Relaxed structures: P6/mmm ScB2(11-20) on P63/mmc Ru(0001)

4 cells of ScB2(11-20) on 12 of Ru(0001), with [1-100] along [11-20]; the film is strained by −0.7% and −0.9% in the plane and +0.3% along its normal. The learned potential PET-MAD placed the film on the substrate, for up to three pairs of terminations. DFT then relaxed up to 6 Å on each side of the interface, with the rest of the substrate held and the rest of the film rigid, and the same atoms of each slab alone.

The interface (64 B, 72 Ru and 32 Sc atoms), relaxed in r2SCAN+rVV10:
168
Lattice="-5.3983 0 0 0 -14.0253 0 0 0 38.4" pbc="T T F"
Ru -5.397 -12.468 7.388
Ru -2.698 -12.468 7.388
Ru -4.048 -10.131 7.388
Ru -1.349 -10.131 7.388
Ru -5.397 -7.793 7.388
Ru -2.698 -7.793 7.388
Ru -4.048 -5.455 7.388
Ru -1.349 -5.455 7.388
Ru -5.397 -3.118 7.388
Ru -2.698 -3.118 7.388
Ru -4.048 -0.78 7.388
Ru -1.349 -0.78 7.388
Ru -4.049 -13.246 9.441
Ru -1.349 -13.246 9.441
Ru -2.699 -10.908 9.441
Ru 0 -10.908 9.441
Ru -4.049 -8.571 9.441
Ru -1.349 -8.571 9.441
Ru -2.699 -6.233 9.441
Ru 0 -6.233 9.441
Ru -4.049 -3.896 9.441
Ru -1.349 -3.896 9.441
Ru -2.699 -1.558 9.441
Ru 0 -1.558 9.441
Ru -2.7 -12.468 11.592
Ru -0.001 -12.468 11.592
Ru -4.049 -10.13 11.592
Ru -1.35 -10.13 11.592
Ru -2.7 -7.793 11.592
Ru -0.001 -7.793 11.592
Ru -4.049 -5.455 11.592
Ru -1.35 -5.455 11.592
Ru -2.7 -3.118 11.592
Ru -0.001 -3.118 11.592
Ru -4.049 -0.78 11.592
Ru -1.35 -0.78 11.592
Ru -4.051 -13.248 13.723
Ru -1.373 -13.243 13.735
Ru -5.389 -10.905 13.724
Ru -2.715 -10.913 13.713
Ru -4.058 -8.561 13.749
Ru -1.336 -8.551 13.716
Ru -5.375 -6.231 13.736
Ru -2.695 -6.236 13.724
Ru -4.031 -3.9 13.713
Ru -1.358 -3.892 13.724
Ru -2.689 -1.549 13.749
Ru -0.012 -1.538 13.716
Ru -0.024 -12.516 15.826
Ru -2.752 -12.435 15.821
Ru -1.411 -10.113 15.754
Ru -2.689 -7.797 15.83
Ru -1.323 -5.502 15.827
Ru -3.993 -5.422 15.822
Ru -5.336 -3.101 15.751
Ru -4.055 -0.785 15.829
Ru -3.968 -10.095 15.865
Ru -5.392 -7.788 15.903
Ru -2.776 -3.084 15.869
Ru -1.352 -0.776 15.903
Ru -0.083 -10.895 17.698
Ru -1.255 -3.884 17.701
Ru -1.507 -13.033 17.942
Ru -1.517 -8.781 17.938
Ru -5.233 -6.018 17.944
Ru -5.219 -1.774 17.938
Ru -4.117 -13.291 18.037
Ru -2.629 -6.284 18.045
Ru -4.088 -8.489 18.097
Ru -2.649 -1.47 18.101
Ru -3.118 -10.912 18.682
Ru -3.608 -3.897 18.682
B -2.448 -12.619 19.974
B -2.457 -9.215 19.968
Sc -0.66 -7.414 19.992
B -4.267 -5.609 19.968
B -4.26 -2.199 19.965
Sc -0.657 -0.397 19.991
B -4.186 -12.613 20.053
Sc -0.655 -10.923 20.07
B -4.204 -9.218 20.064
B -2.528 -5.601 20.053
Sc -0.661 -3.909 20.071
B -2.512 -2.203 20.063
Sc -3.359 -7.413 21.492
Sc -3.356 -0.399 21.492
B -5.13 -12.67 21.555
B -1.54 -12.682 21.557
Sc -3.327 -10.918 21.564
B -5.138 -9.167 21.559
B -1.549 -9.153 21.558
B -5.173 -5.671 21.555
B -1.585 -5.658 21.553
Sc -3.388 -3.904 21.563
B -1.578 -2.153 21.558
B -5.165 -2.138 21.557
B -4.241 -12.674 23.127
B -2.452 -12.684 23.125
Sc -0.654 -10.919 23.107
B -4.246 -9.164 23.13
B -2.455 -9.151 23.124
Sc -0.659 -7.412 23.088
B -4.262 -5.672 23.124
B -2.472 -5.662 23.126
Sc -0.661 -3.906 23.105
B -2.468 -2.15 23.129
B -4.259 -2.137 23.123
Sc -0.657 -0.398 23.088
B -5.153 -12.672 24.683
B -1.552 -12.674 24.683
Sc -3.352 -10.918 24.691
B -5.154 -9.162 24.684
B -1.553 -9.161 24.683
Sc -3.357 -7.412 24.689
B -5.161 -5.662 24.682
B -1.56 -5.66 24.682
Sc -3.361 -3.905 24.69
B -5.161 -2.148 24.682
B -1.559 -2.15 24.684
Sc -3.356 -0.399 24.689
B -4.256 -12.671 26.258
B -2.457 -12.671 26.258
Sc -0.657 -10.918 26.258
B -4.256 -9.165 26.258
B -2.457 -9.165 26.258
Sc -0.657 -7.412 26.258
B -4.256 -5.658 26.258
B -2.457 -5.658 26.258
Sc -0.657 -3.905 26.258
B -4.256 -2.152 26.258
B -2.457 -2.152 26.258
Sc -0.657 -0.399 26.258
B -5.153 -12.673 27.809
B -1.559 -12.672 27.811
Sc -3.356 -10.918 27.832
B -5.153 -9.166 27.809
B -1.559 -9.166 27.811
Sc -3.356 -7.411 27.832
B -5.153 -5.66 27.809
B -1.559 -5.66 27.811
Sc -3.356 -3.905 27.832
B -5.153 -2.154 27.809
B -1.559 -2.153 27.811
Sc -3.356 -0.399 27.832
Sc -0.658 -10.919 29.337
Sc -0.658 -7.412 29.337
Sc -0.658 -3.906 29.337
Sc -0.658 -0.4 29.337
B -4.232 -12.673 29.407
B -2.478 -12.673 29.406
B -4.232 -9.167 29.407
B -2.478 -9.166 29.406
B -4.232 -5.661 29.407
B -2.478 -5.66 29.406
B -4.232 -2.154 29.407
B -2.478 -2.154 29.406
B -5.249 -12.67 30.79
B -1.467 -12.67 30.795
B -5.249 -9.163 30.79
B -1.467 -9.164 30.795
B -5.249 -5.657 30.79
B -1.467 -5.658 30.795
B -5.249 -2.151 30.79
B -1.467 -2.152 30.795
Sc -3.353 -10.919 31.03
Sc -3.353 -7.412 31.03
Sc -3.353 -3.906 31.03
Sc -3.353 -0.4 31.03

The strained slab of P6/mmm ScB2(11-20) alone (64 B and 32 Sc atoms), relaxed in r2SCAN+rVV10:
96
Lattice="-5.3983 0 0 0 -14.0253 0 0 0 25.6" pbc="T T F"
Sc -0.647 -10.92 7.154
Sc -0.647 -7.413 7.154
Sc -0.647 -3.907 7.154
Sc -0.647 -0.401 7.154
B -4.165 -12.673 7.449
B -2.529 -12.673 7.449
B -4.165 -9.167 7.449
B -2.529 -9.167 7.449
B -4.165 -5.66 7.449
B -2.529 -5.66 7.449
B -4.165 -2.154 7.449
B -2.529 -2.154 7.449
B -5.168 -12.673 8.848
B -1.525 -12.673 8.848
B -5.168 -9.167 8.848
B -1.525 -9.167 8.848
B -5.168 -5.66 8.848
B -1.525 -5.66 8.848
B -5.168 -2.154 8.848
B -1.525 -2.154 8.848
Sc -3.347 -10.92 8.899
Sc -3.347 -7.413 8.899
Sc -3.347 -3.907 8.899
Sc -3.347 -0.401 8.899
Sc -0.648 -10.92 10.415
Sc -0.648 -7.413 10.415
Sc -0.648 -3.907 10.415
Sc -0.648 -0.401 10.415
B -4.251 -12.673 10.451
B -2.443 -12.673 10.452
B -4.251 -9.166 10.451
B -2.443 -9.166 10.452
B -4.25 -5.66 10.452
B -2.443 -5.66 10.452
B -4.25 -2.154 10.452
B -2.443 -2.154 10.452
B -5.152 -12.673 12.016
B -1.541 -12.673 12.016
Sc -3.347 -10.92 11.997
B -5.152 -9.167 12.016
B -1.541 -9.167 12.016
Sc -3.347 -7.413 11.997
B -5.152 -5.66 12.016
B -1.541 -5.66 12.016
Sc -3.347 -3.907 11.997
B -5.153 -2.154 12.016
B -1.541 -2.154 12.016
Sc -3.347 -0.401 11.997
B -4.247 -12.673 13.582
B -2.447 -12.673 13.582
Sc -0.648 -10.92 13.582
B -4.246 -9.166 13.582
B -2.447 -9.166 13.582
Sc -0.648 -7.413 13.582
B -4.246 -5.66 13.582
B -2.447 -5.66 13.582
Sc -0.648 -3.907 13.582
B -4.247 -2.154 13.582
B -2.447 -2.154 13.582
Sc -0.648 -0.401 13.582
B -5.143 -12.674 15.134
B -1.55 -12.674 15.135
B -5.143 -9.168 15.134
B -1.55 -9.168 15.135
B -5.143 -5.662 15.134
B -1.55 -5.661 15.135
B -5.143 -2.155 15.134
B -1.55 -2.155 15.135
Sc -3.347 -10.919 15.156
Sc -3.347 -7.413 15.156
Sc -3.347 -3.907 15.156
Sc -3.347 -0.4 15.156
B -4.223 -12.675 16.731
B -2.469 -12.674 16.73
Sc -0.648 -10.92 16.661
B -4.223 -9.169 16.731
B -2.469 -9.168 16.73
Sc -0.648 -7.414 16.661
B -4.223 -5.662 16.731
B -2.469 -5.662 16.73
Sc -0.648 -3.908 16.661
B -4.223 -2.156 16.731
B -2.469 -2.155 16.73
Sc -0.648 -0.401 16.661
B -5.239 -12.671 18.114
B -1.458 -12.672 18.119
B -5.239 -9.165 18.114
B -1.458 -9.166 18.119
B -5.239 -5.659 18.114
B -1.458 -5.66 18.119
B -5.239 -2.152 18.114
B -1.458 -2.153 18.119
Sc -3.344 -10.921 18.355
Sc -3.344 -7.414 18.355
Sc -3.344 -3.908 18.355
Sc -3.344 -0.402 18.355
